Relaxed structures: P21/c Ag2SiS3(10-1) on P3m1 CuScS2(11-20)

1 cell of Ag2SiS3(10-1) on 2 of CuScS2(11-20), with [010] along [1-100]; the film is strained by +3.7% and −2.4% in the plane and −0.4% along its normal. The learned potential PET-MAD placed the film on the substrate, for up to three pairs of terminations. DFT then relaxed up to 6 Å on each side of the interface, with the rest of the substrate held and the rest of the film rigid, and the same atoms of each slab alone.

The interface (24 Ag, 24 Cu, 84 S, 24 Sc and 12 Si atoms), relaxed in r2SCAN+rVV10:
168
Lattice="0 6.4514 0 -11.9648 0 0 0 0 56" pbc="T T F"
S -9.72 3.056 6.69
S -3.738 3.056 6.69
S -7.013 5.465 6.764
S -1.03 5.465 6.764
Sc -8.426 1.044 7.139
Sc -2.444 1.044 7.139
Cu -11.732 3.691 7.351
Cu -5.75 3.691 7.351
Sc -8.466 4.257 8.518
Sc -2.484 4.257 8.518
Cu -6.093 6.39 8.637
Cu -0.111 6.39 8.637
S -6.843 2.169 8.686
S -0.861 2.169 8.686
S -9.824 6.4 8.775
S -3.842 6.4 8.775
S -9.754 3.226 10.542
S -3.772 3.226 10.542
Sc -8.43 1.073 10.619
Sc -2.447 1.073 10.619
Cu -6.017 3.249 10.576
Cu -0.035 3.249 10.576
S -6.911 5.377 10.567
S -0.929 5.377 10.567
S -9.785 0 12.416
Cu -6.053 0 12.416
S -3.802 0 12.416
Cu -0.07 0 12.416
S -6.881 2.151 12.416
S -0.899 2.151 12.416
Sc -8.435 4.301 12.416
Sc -2.453 4.301 12.416
Sc -8.435 1.075 14.279
Sc -2.453 1.075 14.279
S -9.785 3.226 14.279
Cu -6.053 3.226 14.279
S -3.802 3.226 14.279
Cu -0.07 3.226 14.279
S -6.881 5.376 14.279
S -0.899 5.376 14.279
S -9.785 0 16.141
Cu -6.053 0 16.141
S -3.802 0 16.141
Cu -0.07 0 16.141
S -6.881 2.151 16.141
S -0.899 2.151 16.141
Sc -8.435 4.301 16.141
Sc -2.453 4.301 16.141
Sc -8.435 1.075 18.003
Sc -2.453 1.075 18.003
S -9.785 3.226 18.003
Cu -6.053 3.226 18.003
S -3.802 3.226 18.003
Cu -0.07 3.226 18.003
S -6.881 5.376 18.003
S -0.899 5.376 18.003
S -9.785 0 19.866
Cu -6.053 0 19.866
S -3.802 0 19.866
Cu -0.07 0 19.866
S -6.881 2.151 19.866
S -0.899 2.151 19.866
Sc -8.435 4.301 19.866
Sc -2.453 4.301 19.866
Sc -8.435 1.075 21.728
Sc -2.453 1.075 21.728
S -9.785 3.226 21.728
Cu -6.053 3.226 21.728
S -3.802 3.226 21.728
Cu -0.07 3.226 21.728
S -6.881 5.376 21.728
S -0.899 5.376 21.728
Cu -6.019 0.041 23.536
Sc -2.455 4.319 23.543
S -9.769 0.001 23.591
S -3.772 0.016 23.608
Cu -0.048 0.021 23.56
S -6.908 2.152 23.597
S -0.882 2.169 23.577
Sc -8.433 4.293 23.551
S -3.816 3.207 25.411
S -6.875 5.38 25.388
S -0.834 5.383 25.438
Sc -2.347 1.136 25.482
S -9.782 3.234 25.455
Cu -6.068 3.193 25.514
Cu -0.063 3.163 25.536
Sc -8.514 1.041 25.589
Cu -11.743 0.39 26.838
Sc -8.31 4.339 27.108
Sc -2.329 4.258 27.082
S -3.902 6.364 27.123
Cu -6.199 0.07 27.202
S -6.998 2.197 27.343
S -0.984 2.178 27.365
S -9.705 6.309 27.468
Ag -5.627 3.155 29.237
S -6.095 5.572 29.334
Si -3.991 6.145 29.323
S -2.207 5 29.463
S -3.724 1.769 29.948
Ag -1.527 3.868 31.549
Ag -6.535 4.556 31.886
S -4.212 5.76 32.041
Si -4.048 1.396 32.079
Ag -11.825 1.633 32.407
S -11.784 5.541 32.393
S -8.416 5.988 32.593
S -5.807 2.342 32.78
S -2.314 2.092 33.128
S -9.755 2.74 33.224
Si -10.008 4.909 33.349
Ag -3.103 4.475 33.777
Ag -7.094 0.734 34.386
Ag -0.927 0.127 34.529
Ag -5.27 3.063 35.184
Si -9.977 2.772 35.422
S -10.286 4.918 35.539
S -5.775 5.436 35.767
S -2.22 5.035 35.981
S -11.724 1.823 36.087
S -8.167 2.189 36.31
S -3.676 1.694 36.539
Si -3.952 5.998 36.649
Ag -8.664 6.258 36.891
Ag -0.937 3.555 37.654
Ag -6.89 4.004 37.707
Ag -11.138 1.305 38.471
Si -3.87 1.558 38.703
S -4.151 5.863 38.814
S -11.617 5.369 39.04
S -8.066 5.736 39.268
S -5.604 2.517 39.373
S -2.048 2.117 39.588
S -9.506 2.639 39.814
Si -9.81 4.784 39.933
Ag -2.557 4.489 40.17
Ag -6.771 0.775 40.922
Ag -0.76 0.328 40.991
Ag -4.982 3.063 41.743
Si -9.689 2.772 41.981
S -9.997 4.918 42.098
S -5.487 5.436 42.326
S -1.932 5.035 42.54
S -11.436 1.823 42.645
S -7.879 2.189 42.869
S -3.387 1.694 43.098
Si -3.664 5.998 43.208
Ag -8.376 6.258 43.45
Ag -0.783 3.348 44.095
Ag -6.542 3.955 44.241
Ag -10.665 1.086 44.839
Si -3.651 1.653 45.284
S -3.878 5.934 45.402
S -11.378 5.266 45.589
S -7.904 5.564 45.845
S -5.27 2.688 46.017
S -1.866 2.261 46.234
Ag -1.837 4.815 46.252
S -9.32 2.479 46.373
Si -9.631 4.59 46.582
Ag -6.881 1.064 47.025
Ag -0.19 0.713 47.277
Si -9.427 2.433 48.604
S -9.921 4.569 48.72
Ag -8.367 6.301 49.261
S -10.996 1.344 49.355
S -7.497 2.078 49.362

The strained slab of P21/c Ag2SiS3(10-1) alone (24 Ag, 36 S and 12 Si atoms), relaxed in r2SCAN+rVV10:
72
Lattice="0 6.4514 0 -11.9648 0 0 0 0 33.6" pbc="T T F"
Ag -5.342 3.072 6.845
S -2.628 4.618 6.766
S -6.153 5.332 6.752
S -3.748 1.378 7.41
Si -4.219 5.675 7.511
Ag -1.536 3.881 8.839
Ag -6.814 4.309 9.071
Si -4.05 1.387 9.548
S -4.373 5.721 9.747
Ag -11.813 1.593 9.877
S -11.834 5.49 9.889
S -8.413 5.928 10.106
S -5.776 2.369 10.28
S -2.284 2.048 10.538
S -9.777 2.718 10.719
Si -10.039 4.891 10.836
Ag -2.978 4.356 11.243
Ag -7.116 0.749 11.864
Ag -0.918 0.119 12.034
Ag -5.292 3.064 12.674
Si -9.999 2.772 12.913
S -10.308 4.918 13.029
S -5.797 5.436 13.258
S -2.242 5.036 13.471
S -11.746 1.823 13.577
S -8.189 2.189 13.801
S -3.698 1.694 14.029
Si -3.974 5.998 14.139
Ag -8.686 6.258 14.381
Ag -0.959 3.555 15.145
Ag -6.912 4.004 15.198
Ag -11.16 1.305 15.961
Si -3.891 1.558 16.193
S -4.173 5.863 16.305
S -11.639 5.369 16.53
S -8.088 5.736 16.758
S -5.626 2.517 16.863
S -2.07 2.117 17.078
S -9.528 2.639 17.304
Si -9.832 4.784 17.423
Ag -2.578 4.49 17.66
Ag -6.793 0.775 18.412
Ag -0.782 0.328 18.481
Ag -5.003 3.064 19.233
Si -9.71 2.772 19.472
S -10.019 4.918 19.588
S -5.508 5.436 19.817
S -1.953 5.036 20.03
S -11.457 1.823 20.136
S -7.9 2.189 20.36
S -3.409 1.694 20.588
Si -3.686 5.998 20.698
Ag -8.397 6.258 20.94
Ag -0.805 3.348 21.585
Ag -6.564 3.955 21.731
Ag -10.687 1.087 22.329
Si -3.673 1.653 22.774
S -3.9 5.935 22.892
S -11.4 5.266 23.079
S -7.925 5.564 23.335
S -5.292 2.688 23.507
S -1.887 2.261 23.724
Ag -1.859 4.815 23.742
S -9.341 2.479 23.863
Si -9.653 4.59 24.072
Ag -6.902 1.064 24.515
Ag -0.212 0.713 24.767
Si -9.449 2.433 26.094
S -9.943 4.569 26.21
S -11.017 1.344 26.845
Ag -8.389 6.301 26.752
S -7.519 2.078 26.852
